Relaxed structures: P42/mnm Bi2MgO6(100) on I23 Bi12GeO20(100)

2 cells of Bi2MgO6(100) on 1 of Bi12GeO20(100), with [010] along [001]; the film is strained by +4.8% and +3.6% in the plane and −4.9% along its normal. The learned potential PET-MAD placed the film on the substrate, for up to three pairs of terminations. DFT then relaxed up to 6 Å on each side of the interface, with the rest of the substrate held and the rest of the film rigid, and the same atoms of each slab alone.

The interface (88 Bi, 4 Ge, 20 Mg and 200 O atoms), relaxed in r2SCAN+rVV10:
312
Lattice="10.1127 0 0 0 10.1127 0 0 0 57.6" pbc="T T F"
O 8.972 1.001 6.89
O 1.145 9.11 6.894
Ge 0.001 0 7.729
Bi 8.149 2.859 7.727
Bi 1.971 7.251 7.722
O 6.221 2.245 7.785
O 3.896 7.87 7.792
Bi 1.538 3.21 8.109
Bi 8.581 6.895 8.109
O 3.36 2.311 8.295
O 6.755 7.786 8.294
O 0.919 1.095 8.8
O 9.195 9.016 8.799
O 7.653 5.002 8.957
O 2.462 5.104 8.956
Bi 6.803 0.087 9.42
Bi 4.951 3.212 9.37
Bi 5.166 6.891 9.373
Bi 3.314 10.018 9.421
O 8.195 2.045 9.704
O 1.918 8.063 9.701
O 0.509 3.506 10.042
O 9.601 6.607 10.044
O 5.13 1.319 10.289
O 4.985 8.787 10.291
Bi 9.955 1.7 10.971
O 3.253 3.267 10.995
Bi 2.003 4.959 11.016
Bi 8.112 5.151 11.018
O 6.859 6.84 10.997
Bi 0.159 8.413 10.97
O 2.491 0.169 11.371
O 7.625 9.943 11.37
O 6.146 4.064 11.781
O 3.967 6.046 11.778
Bi 3.286 1.825 12.62
O 8.764 2.557 12.649
O 1.349 7.556 12.649
Bi 6.827 8.288 12.62
Ge 5.056 5.056 12.772
Bi 6.827 1.825 12.924
O 1.349 2.557 12.894
O 8.764 7.556 12.894
Bi 3.286 8.288 12.924
O 4.033 4.033 13.795
O 6.079 6.079 13.795
O 7.613 0.123 14.12
O 2.5 9.99 14.12
Bi 8.288 4.904 14.542
Bi 1.825 5.208 14.542
Bi 0.152 1.771 14.597
Bi 9.961 8.342 14.597
O 7.036 3.077 14.751
O 3.077 7.036 14.751
O 4.934 1.349 15.272
O 9.99 3.708 15.328
O 0.123 6.405 15.328
O 5.179 8.764 15.272
O 1.98 1.98 15.849
O 8.133 8.133 15.849
Bi 5.208 3.286 16.003
Bi 4.904 6.827 16.003
Bi 3.231 0.152 16.058
Bi 6.881 9.961 16.058
O 2.557 4.934 16.48
O 7.556 5.179 16.48
O 9.09 1.023 16.805
O 1.023 9.09 16.805
O 6.405 2.5 17.706
Bi 1.771 3.231 17.676
Bi 8.342 6.881 17.676
O 3.708 7.613 17.706
Ge 0 0 17.828
O 3.708 2.5 17.951
Bi 8.342 3.231 17.98
Bi 1.771 6.881 17.98
O 6.405 7.613 17.951
O 1.023 1.023 18.851
O 9.09 9.09 18.851
O 7.556 4.934 19.177
O 2.557 5.179 19.177
Bi 6.881 0.152 19.599
Bi 3.231 9.961 19.599
Bi 4.904 3.286 19.653
Bi 5.208 6.827 19.653
O 8.133 1.98 19.808
O 1.98 8.133 19.808
O 0.123 3.708 20.328
O 9.99 6.405 20.328
O 5.179 1.349 20.385
O 4.934 8.764 20.385
O 3.077 3.077 20.905
O 7.036 7.036 20.905
Bi 9.961 1.771 21.059
Bi 1.825 4.904 21.114
Bi 8.288 5.208 21.114
Bi 0.152 8.342 21.059
O 2.465 0.125 21.5
O 7.674 9.958 21.491
O 4.058 6.034 21.784
O 6.125 4.064 21.895
O 8.79 2.636 22.729
O 1.274 7.481 22.727
Bi 6.798 8.387 22.665
Bi 3.248 1.845 22.759
O 1.289 2.533 22.945
Ge 4.982 5.007 22.86
Bi 6.869 1.969 23.041
Bi 3.173 8.243 22.981
O 8.651 7.573 23.238
O 4.002 3.93 23.817
O 5.943 6.062 23.96
O 7.859 0.156 24.118
O 2.299 9.782 24.192
Bi 8.361 4.96 24.721
Bi 0.421 1.86 24.802
O 6.979 3.256 24.792
O 3.266 6.946 24.799
Bi 9.91 8.342 24.808
O 5.444 1.218 25.345
O 5.678 8.66 25.279
O 2.501 1.997 25.43
O 10.082 3.799 25.423
O 0.138 6.396 25.448
Bi 1.869 5.204 25.564
Bi 5.155 6.746 25.839
Bi 3.399 0.144 26.044
Bi 7.129 10.061 26.016
Bi 5.165 3.194 26.111
O 7.353 5.612 26.468
O 8.408 8.51 26.47
O 8.398 1.469 26.81
O 2.419 6.34 27.364
O 4.206 1.725 27.552
O 1.892 0.112 27.764
O 1.861 3.645 27.784
O 6.483 3.322 27.88
O 6.522 10.025 28.005
Bi 7.644 5.1 28.641
Bi 7.571 1.727 28.717
Bi 2.578 1.858 28.768
Mg 7.743 8.646 28.942
Bi 2.572 5.182 29.043
Mg 2.523 8.717 29.065
O 8.668 3.367 29.479
O 8.692 0.154 29.603
O 8.636 6.971 29.554
O 3.488 6.99 29.68
O 3.515 0.165 29.798
O 3.573 3.537 29.802
O 5.922 5.318 29.97
O 0.996 1.855 30.131
O 0.835 5.26 30.093
O 6.052 8.535 30.121
O 0.909 8.587 30.125
O 6.106 1.792 30.227
Mg 10.1 3.524 31.038
Bi 5.106 0.147 31.111
Bi 0.044 0.182 31.093
Mg 5.14 3.533 31.088
Bi 5.112 6.915 31.108
Bi 10.04 6.945 31.117
O 9.187 1.862 31.946
O 4.115 5.237 31.94
O 9.116 5.202 31.907
O 4.181 1.855 32.016
O 4.165 8.576 32.043
O 9.155 8.652 32.02
O 1.616 3.551 32.392
O 6.702 3.562 32.392
O 1.594 6.89 32.416
O 6.725 6.892 32.442
O 1.622 0.167 32.455
O 6.686 0.152 32.48
Bi 2.557 1.868 33.361
Bi 7.614 1.868 33.361
Bi 2.559 5.218 33.395
Bi 7.615 5.218 33.395
Mg 2.559 8.599 33.377
Mg 7.616 8.599 33.377
O 3.483 0.179 34.282
O 8.539 0.179 34.282
O 3.501 3.529 34.327
O 8.557 3.529 34.327
O 3.525 6.912 34.269
O 8.581 6.912 34.269
O 0.971 8.585 34.721
O 6.027 8.585 34.721
O 0.995 1.854 34.78
O 6.052 1.854 34.78
O 0.951 5.235 34.763
O 6.007 5.235 34.763
Bi 0.03 0.161 35.655
Bi 5.087 0.161 35.655
Mg 0.031 3.541 35.672
Mg 5.087 3.541 35.672
Bi 0.029 6.924 35.69
Bi 5.085 6.924 35.69
O 4.161 1.85 36.575
O 9.217 1.85 36.575
O 4.122 5.229 36.564
O 9.179 5.229 36.564
O 4.143 8.614 36.621
O 9.199 8.614 36.621
O 1.614 3.557 37.015
O 6.67 3.557 37.015
O 1.592 0.173 37.074
O 6.648 0.173 37.074
O 1.639 6.907 37.056
O 6.695 6.907 37.056
Bi 2.557 1.868 37.948
Bi 7.614 1.868 37.948
Bi 2.559 5.218 37.982
Bi 7.615 5.218 37.982
Mg 2.559 8.599 37.964
Mg 7.616 8.599 37.964
O 3.483 0.179 38.87
O 8.539 0.179 38.87
O 3.501 3.529 38.914
O 8.557 3.529 38.914
O 3.525 6.912 38.857
O 8.581 6.912 38.857
O 0.971 8.585 39.308
O 6.027 8.585 39.308
O 0.995 1.854 39.368
O 6.052 1.854 39.368
O 0.951 5.235 39.35
O 6.007 5.235 39.35
Bi 0.03 0.161 40.243
Bi 5.087 0.161 40.243
Mg 0.031 3.541 40.259
Mg 5.087 3.541 40.259
Bi 0.029 6.924 40.278
Bi 5.085 6.924 40.278
O 4.161 1.85 41.163
O 9.217 1.85 41.163
O 4.122 5.229 41.152
O 9.179 5.229 41.152
O 4.143 8.614 41.209
O 9.199 8.614 41.209
O 1.614 3.557 41.603
O 6.67 3.557 41.603
O 1.639 6.907 41.643
O 6.695 6.907 41.643
O 1.592 0.173 41.661
O 6.648 0.173 41.661
Bi 2.557 1.868 42.536
Bi 7.614 1.868 42.536
Bi 2.559 5.218 42.57
Bi 7.615 5.218 42.57
Mg 2.559 8.599 42.552
Mg 7.616 8.599 42.552
O 3.525 6.912 43.444
O 8.581 6.912 43.444
O 3.483 0.179 43.457
O 8.539 0.179 43.457
O 3.501 3.529 43.502
O 8.557 3.529 43.502
O 0.951 5.235 43.938
O 6.007 5.235 43.938
O 0.971 8.585 43.896
O 6.027 8.585 43.896
O 0.995 1.854 43.955
O 6.052 1.854 43.955
Bi 0.03 0.161 44.831
Bi 5.087 0.161 44.831
Mg 0.031 3.541 44.847
Mg 5.087 3.541 44.847
Bi 0.029 6.924 44.865
Bi 5.085 6.924 44.865
O 4.16 5.198 45.732
O 9.216 5.198 45.732
O 4.151 1.827 45.802
O 9.207 1.827 45.802
O 4.15 8.608 45.819
O 9.206 8.608 45.819
O 1.609 3.524 46.196
O 6.665 3.524 46.196
O 1.695 6.921 46.15
O 6.752 6.921 46.15
O 1.571 0.161 46.287
O 6.628 0.161 46.287
Bi 2.508 1.851 47.142
Bi 7.564 1.851 47.142
Bi 2.593 5.235 47.105
Bi 7.649 5.235 47.105
Mg 2.544 8.551 47.171
Mg 7.6 8.551 47.171
O 3.573 6.851 48.044
O 8.629 6.851 48.044
O 3.458 3.495 48.113
O 8.514 3.495 48.113
O 3.389 0.173 48.153
O 8.445 0.173 48.153
O 0.995 5.246 48.364
O 6.051 5.246 48.364
O 0.909 8.503 48.439
O 5.965 8.503 48.439
O 1.008 1.884 48.7
O 6.064 1.884 48.7
Mg 0.11 3.664 49.066
Mg 5.166 3.664 49.066
Bi 5.032 10.061 49.423
Bi 10.088 10.061 49.423
Bi 0.013 6.788 49.575
Bi 5.07 6.788 49.575
O 4.489 5.013 50.385
O 9.545 5.013 50.385
O 3.985 8.434 50.388
O 9.041 8.434 50.388
O 1.744 6.985 50.659
O 6.8 6.985 50.659

The strained slab of P42/mnm Bi2MgO6(100) alone (40 Bi, 20 Mg and 120 O atoms), relaxed in r2SCAN+rVV10:
180
Lattice="10.1127 0 0 0 10.1127 0 0 0 38.4" pbc="T T F"
O 4.608 2.087 7.27
O 9.728 2.204 7.265
O 5.561 2.859 7.609
O 0.58 2.93 7.67
O 6.997 9.947 7.928
O 1.933 9.968 7.928
Bi 2.513 1.64 8.707
Bi 7.563 1.634 8.686
Bi 2.556 5.234 8.901
Bi 7.622 5.229 8.908
Mg 2.63 8.724 9.282
Mg 7.694 8.721 9.292
O 3.441 3.598 9.748
O 3.532 6.963 9.657
O 8.592 6.959 9.663
O 3.618 0.2 9.849
O 8.682 0.206 9.837
O 8.499 3.607 9.773
O 6.077 1.804 10.238
O 0.895 5.289 10.178
O 5.945 5.287 10.17
O 0.935 8.546 10.247
O 5.992 8.546 10.248
O 1.027 1.811 10.255
Mg 0.005 3.539 11.125
Mg 5.065 3.535 11.12
Bi 0.062 0.207 11.228
Bi 5.121 0.205 11.228
Bi 5.051 6.928 11.227
Bi 10.109 6.929 11.232
O 4.087 5.239 12.032
O 9.152 5.242 12.043
O 4.169 1.891 12.121
O 9.226 1.892 12.126
O 4.099 8.609 12.103
O 9.149 8.611 12.097
O 1.615 3.569 12.512
O 6.67 3.568 12.512
O 1.633 6.907 12.547
O 6.688 6.903 12.545
O 1.636 0.16 12.584
O 6.696 0.161 12.582
Bi 2.555 1.882 13.47
Bi 7.612 1.882 13.47
Bi 2.557 5.232 13.504
Bi 7.613 5.232 13.504
Mg 2.557 8.613 13.486
Mg 7.614 8.613 13.486
O 3.481 0.193 14.391
O 8.537 0.193 14.391
O 3.499 3.543 14.436
O 8.555 3.543 14.436
O 3.523 6.926 14.379
O 8.579 6.926 14.379
O 0.969 8.599 14.83
O 6.025 8.599 14.83
O 0.993 1.868 14.889
O 6.05 1.868 14.889
O 0.949 5.248 14.872
O 6.005 5.248 14.872
Bi 0.029 0.175 15.765
Bi 5.085 0.175 15.765
Mg 0.029 3.555 15.781
Mg 5.085 3.555 15.781
Bi 0.027 6.938 15.8
Bi 5.083 6.938 15.8
O 4.159 1.864 16.684
O 9.215 1.864 16.684
O 4.121 5.243 16.674
O 9.177 5.243 16.674
O 4.141 8.628 16.73
O 9.198 8.628 16.73
O 1.612 3.571 17.125
O 6.669 3.571 17.125
O 1.59 0.187 17.183
O 6.646 0.187 17.183
O 1.637 6.921 17.165
O 6.693 6.921 17.165
Bi 2.555 1.882 18.058
Bi 7.612 1.882 18.058
Bi 2.557 5.232 18.092
Bi 7.613 5.232 18.092
Mg 2.557 8.613 18.074
Mg 7.614 8.613 18.074
O 3.481 0.193 18.979
O 8.537 0.193 18.979
O 3.499 3.543 19.024
O 8.555 3.543 19.024
O 3.523 6.926 18.966
O 8.579 6.926 18.966
O 0.969 8.599 19.417
O 6.025 8.599 19.417
O 0.993 1.868 19.477
O 6.05 1.868 19.477
O 0.949 5.248 19.459
O 6.005 5.248 19.459
Bi 0.029 0.175 20.352
Bi 5.085 0.175 20.352
Mg 0.029 3.555 20.369
Mg 5.085 3.555 20.369
Bi 0.027 6.938 20.387
Bi 5.083 6.938 20.387
O 4.159 1.864 21.272
O 9.215 1.864 21.272
O 4.121 5.243 21.261
O 9.177 5.243 21.261
O 4.141 8.628 21.318
O 9.198 8.628 21.318
O 1.612 3.571 21.712
O 6.669 3.571 21.712
O 1.59 0.187 21.771
O 6.646 0.187 21.771
O 1.637 6.921 21.753
O 6.693 6.921 21.753
Bi 2.555 1.882 22.645
Bi 7.612 1.882 22.645
Bi 2.557 5.232 22.679
Bi 7.613 5.232 22.679
Mg 2.557 8.613 22.661
Mg 7.614 8.613 22.661
O 3.481 0.193 23.566
O 8.537 0.193 23.566
O 3.499 3.543 23.611
O 8.555 3.543 23.611
O 3.523 6.926 23.554
O 8.579 6.926 23.554
O 0.949 5.248 24.047
O 6.005 5.248 24.047
O 0.969 8.599 24.005
O 6.025 8.599 24.005
O 0.993 1.868 24.064
O 6.05 1.868 24.064
Bi 0.029 0.175 24.94
Bi 5.085 0.175 24.94
Mg 0.029 3.555 24.956
Mg 5.085 3.555 24.956
Bi 0.027 6.938 24.975
Bi 5.083 6.938 24.975
O 4.158 5.212 25.842
O 9.215 5.212 25.842
O 4.149 1.841 25.911
O 9.206 1.841 25.911
O 4.148 8.622 25.928
O 9.204 8.622 25.928
O 1.607 3.538 26.305
O 6.664 3.538 26.305
O 1.693 6.935 26.26
O 6.75 6.935 26.26
O 1.57 0.175 26.396
O 6.626 0.175 26.396
Bi 2.591 5.249 27.214
Bi 7.647 5.249 27.214
Bi 2.506 1.864 27.252
Bi 7.562 1.864 27.252
Mg 2.542 8.565 27.28
Mg 7.598 8.565 27.28
O 3.456 3.509 28.222
O 8.512 3.509 28.222
O 3.571 6.864 28.153
O 8.627 6.864 28.153
O 3.387 0.186 28.262
O 8.443 0.186 28.262
O 0.993 5.26 28.474
O 6.049 5.26 28.474
O 0.907 8.517 28.548
O 5.963 8.517 28.548
O 1.006 1.898 28.81
O 6.062 1.898 28.81
Mg 0.108 3.678 29.175
Mg 5.164 3.678 29.175
Bi 5.03 10.075 29.532
Bi 10.086 10.075 29.532
Bi 0.012 6.802 29.684
Bi 5.068 6.802 29.684
O 4.487 5.026 30.494
O 9.544 5.026 30.494
O 3.983 8.448 30.497
O 9.039 8.448 30.497
O 1.742 6.998 30.768
O 6.798 6.998 30.768

The interface (88 Bi, 4 Ge, 20 Mg and 200 O atoms), relaxed in r2SCAN+rVV10:
312
Lattice="10.1127 0 0 0 10.1127 0 0 0 57.6" pbc="T T F"
O 8.972 1.001 7.125
O 1.145 9.11 7.129
Ge 0.001 0 7.965
O 6.221 2.245 8.021
Bi 8.149 2.859 7.962
Bi 1.971 7.251 7.957
O 3.896 7.87 8.027
Bi 1.538 3.21 8.344
Bi 8.581 6.895 8.344
O 3.36 2.311 8.53
O 6.755 7.786 8.529
O 0.919 1.095 9.036
O 9.195 9.016 9.034
O 7.653 5.002 9.192
O 2.462 5.104 9.191
Bi 4.951 3.212 9.605
Bi 5.166 6.891 9.609
Bi 6.803 0.087 9.655
Bi 3.314 10.018 9.656
O 8.195 2.045 9.94
O 1.918 8.063 9.936
O 0.509 3.506 10.277
O 9.601 6.607 10.279
O 5.13 1.319 10.524
O 4.985 8.787 10.526
Bi 9.955 1.7 11.206
O 3.253 3.267 11.23
O 6.859 6.84 11.232
Bi 0.159 8.413 11.205
Bi 2.003 4.959 11.251
Bi 8.112 5.151 11.253
O 2.491 0.169 11.606
O 7.625 9.943 11.606
O 6.146 4.064 12.016
O 3.967 6.046 12.013
Bi 3.286 1.825 12.855
O 8.764 2.557 12.884
O 1.349 7.556 12.884
Bi 6.827 8.288 12.855
Ge 5.056 5.056 13.007
O 1.349 2.557 13.13
O 8.764 7.556 13.13
Bi 6.827 1.825 13.159
Bi 3.286 8.288 13.159
O 4.033 4.033 14.03
O 6.079 6.079 14.03
O 7.613 0.123 14.356
O 2.5 9.99 14.356
Bi 0.152 1.771 14.832
Bi 8.288 4.904 14.778
Bi 1.825 5.208 14.778
Bi 9.961 8.342 14.832
O 7.036 3.077 14.987
O 3.077 7.036 14.987
O 4.934 1.349 15.507
O 5.179 8.764 15.507
O 9.99 3.708 15.564
O 0.123 6.405 15.564
O 1.98 1.98 16.084
O 8.133 8.133 16.084
Bi 5.208 3.286 16.238
Bi 4.904 6.827 16.238
Bi 3.231 0.152 16.293
Bi 6.881 9.961 16.293
O 2.557 4.934 16.715
O 7.556 5.179 16.715
O 9.09 1.023 17.04
O 1.023 9.09 17.04
O 6.405 2.5 17.941
Bi 1.771 3.231 17.911
Bi 8.342 6.881 17.911
O 3.708 7.613 17.941
Ge 0 0 18.063
O 3.708 2.5 18.186
Bi 8.342 3.231 18.216
Bi 1.771 6.881 18.216
O 6.405 7.613 18.186
O 1.023 1.023 19.087
O 9.09 9.09 19.087
O 7.556 4.934 19.412
O 2.557 5.179 19.412
Bi 6.881 0.152 19.834
Bi 3.231 9.961 19.834
Bi 4.904 3.286 19.889
Bi 5.208 6.827 19.888
O 8.133 1.98 20.043
O 1.98 8.133 20.043
O 5.179 1.349 20.62
O 0.123 3.708 20.563
O 9.99 6.405 20.563
O 4.934 8.764 20.62
O 3.077 3.077 21.14
O 7.036 7.036 21.14
Bi 9.961 1.771 21.295
Bi 1.825 4.904 21.349
Bi 8.288 5.208 21.349
Bi 0.152 8.342 21.295
O 2.491 0.098 21.762
O 7.612 10.002 21.75
O 4.008 5.995 22.038
O 6.127 4.069 22.051
O 1.361 7.579 22.906
Bi 3.273 1.771 22.955
Bi 6.904 8.335 22.985
O 8.788 2.453 23.052
Ge 5.054 5.018 23.071
O 8.871 7.656 23.139
Bi 3.292 8.197 23.205
Bi 6.817 1.799 23.302
O 1.366 2.467 23.394
O 4.153 3.903 24.107
O 5.935 6.122 24.138
O 7.591 0.081 24.421
O 2.529 9.861 24.499
O 3.014 6.791 24.942
Bi 10.03 8.152 24.943
Bi 10.074 1.651 25
O 7.033 3.061 25.078
O 0.164 6.109 25.071
Bi 8.312 4.99 25.207
Bi 1.796 4.827 25.334
O 4.866 1.299 25.515
O 5.079 8.651 25.487
O 9.924 3.596 25.674
O 8.088 7.873 25.786
Bi 4.785 6.678 26.101
Bi 5.234 3.223 26.238
Bi 6.973 9.572 26.403
Bi 3.425 10.057 26.354
O 1.566 1.488 26.638
O 8.77 1.061 26.883
O 8.118 5.163 27.281
O 1.984 5.141 27.38
O 0.089 7.702 27.549
O 3.502 7.635 27.761
O 3.735 2.628 27.88
O 6.462 2.621 27.916
O 6.541 7.657 27.885
Bi 8.4 6.831 28.493
Bi 8.293 1.951 28.644
Bi 1.902 2.052 28.633
Bi 1.72 6.802 28.621
Mg 5.071 6.946 29.127
Mg 5.081 1.838 29.2
O 0.092 1.223 29.375
O 6.787 0.741 29.516
O 3.353 0.767 29.53
O 10.084 5.931 29.564
O 3.417 5.948 29.728
O 6.752 5.924 29.696
O 8.43 3.461 30.041
O 1.722 8.469 30.007
O 8.449 8.485 29.951
O 1.742 3.539 30.057
O 5.059 8.562 30.139
O 5.065 3.462 30.252
Mg 0.032 9.362 30.926
Mg 0.018 4.395 30.987
Bi 6.804 9.398 31.015
Bi 3.401 4.442 31.133
Bi 6.763 4.428 31.088
Bi 3.355 9.426 31.054
O 8.493 0.284 31.845
O 1.661 0.283 31.882
O 5.095 0.357 31.869
O 1.666 5.315 31.958
O 8.485 5.275 31.971
O 5.09 5.367 32.033
O 0.025 7.836 32.349
O 0.031 2.783 32.353
O 3.368 2.766 32.392
O 6.79 2.779 32.384
O 3.38 7.828 32.411
O 6.781 7.832 32.397
Bi 1.702 1.844 33.341
Mg 5.082 1.844 33.323
Bi 8.464 1.846 33.307
Bi 1.702 6.9 33.341
Mg 5.082 6.9 33.323
Bi 8.464 6.902 33.307
O 3.395 0.878 34.215
O 6.775 0.92 34.228
O 3.395 5.934 34.215
O 6.775 5.976 34.228
O 0.013 0.902 34.273
O 0.013 5.959 34.273
O 5.069 3.432 34.666
O 8.451 3.408 34.726
O 1.718 3.452 34.708
O 1.718 8.508 34.708
O 5.069 8.488 34.666
O 8.451 8.464 34.726
Mg 0.025 4.372 35.618
Bi 3.408 4.374 35.636
Bi 6.758 4.372 35.601
Mg 0.025 9.428 35.618
Bi 3.408 9.43 35.636
Bi 6.758 9.429 35.601
O 8.447 0.242 36.521
O 1.713 0.28 36.51
O 1.713 5.337 36.51
O 8.447 5.299 36.521
O 5.097 0.26 36.567
O 5.097 5.316 36.567
O 0.041 2.789 36.961
O 3.39 2.764 37.002
O 6.77 2.811 37.019
O 0.041 7.845 36.961
O 3.39 7.82 37.002
O 6.77 7.868 37.019
Bi 1.702 1.844 37.928
Mg 5.082 1.844 37.91
Bi 8.464 1.846 37.894
Bi 1.702 6.9 37.928
Mg 5.082 6.9 37.91
Bi 8.464 6.902 37.894
O 3.395 0.878 38.803
O 6.775 0.92 38.815
O 3.395 5.934 38.803
O 6.775 5.976 38.815
O 0.013 0.902 38.86
O 0.013 5.959 38.86
O 5.069 3.432 39.254
O 8.451 3.408 39.313
O 1.718 3.452 39.296
O 1.718 8.508 39.296
O 5.069 8.488 39.254
O 8.451 8.464 39.313
Mg 0.025 4.372 40.205
Bi 3.408 4.374 40.224
Bi 6.758 4.372 40.189
Mg 0.025 9.428 40.205
Bi 3.408 9.43 40.224
Bi 6.758 9.429 40.189
O 8.447 0.242 41.108
O 1.713 0.28 41.098
O 1.713 5.337 41.098
O 8.447 5.299 41.108
O 5.097 0.26 41.154
O 5.097 5.316 41.154
O 0.041 2.789 41.549
O 0.041 7.845 41.549
O 3.39 2.764 41.589
O 6.77 2.811 41.607
O 3.39 7.82 41.589
O 6.77 7.868 41.607
Bi 1.702 1.844 42.516
Mg 5.082 1.844 42.498
Bi 8.464 1.846 42.482
Bi 1.702 6.9 42.516
Mg 5.082 6.9 42.498
Bi 8.464 6.902 42.482
O 0.013 0.902 43.448
O 3.395 0.878 43.39
O 6.775 0.92 43.403
O 3.395 5.934 43.39
O 0.013 5.959 43.448
O 6.775 5.976 43.403
O 5.069 3.432 43.841
O 5.069 8.488 43.841
O 8.451 3.408 43.901
O 1.718 3.452 43.883
O 1.718 8.508 43.883
O 8.451 8.464 43.901
Mg 0.025 4.372 44.793
Bi 3.408 4.374 44.811
Bi 6.758 4.372 44.776
Mg 0.025 9.428 44.793
Bi 3.408 9.43 44.811
Bi 6.758 9.429 44.776
O 8.444 0.247 45.717
O 1.712 0.255 45.721
O 5.087 0.255 45.744
O 1.712 5.311 45.721
O 5.087 5.311 45.744
O 8.444 5.303 45.717
O 0.029 2.79 46.147
O 0.029 7.847 46.147
O 3.393 2.806 46.212
O 6.758 2.818 46.207
O 3.393 7.862 46.212
O 6.758 7.875 46.207
Bi 1.694 1.841 47.092
Bi 8.46 1.846 47.073
Mg 5.079 1.853 47.075
Bi 1.694 6.898 47.092
Mg 5.079 6.909 47.075
Bi 8.46 6.902 47.073
O 0.019 0.883 48.048
O 3.419 0.888 47.973
O 6.742 0.9 47.976
O 0.019 5.939 48.048
O 3.419 5.944 47.973
O 6.742 5.957 47.976
O 1.725 3.3 48.572
O 5.079 3.319 48.583
O 8.434 3.302 48.561
O 1.725 8.356 48.572
O 5.079 8.375 48.583
O 8.434 8.358 48.561
Mg 0.02 4.467 49.425
Bi 3.388 4.454 49.391
Bi 6.775 4.455 49.382
Mg 0.02 9.524 49.425
Bi 3.388 9.511 49.391
Bi 6.775 9.511 49.382
O 8.374 5.049 50.423
O 1.786 5.055 50.424
O 1.786 10.111 50.424
O 8.374 10.105 50.423
O 5.082 0.11 50.46
O 5.082 5.166 50.46
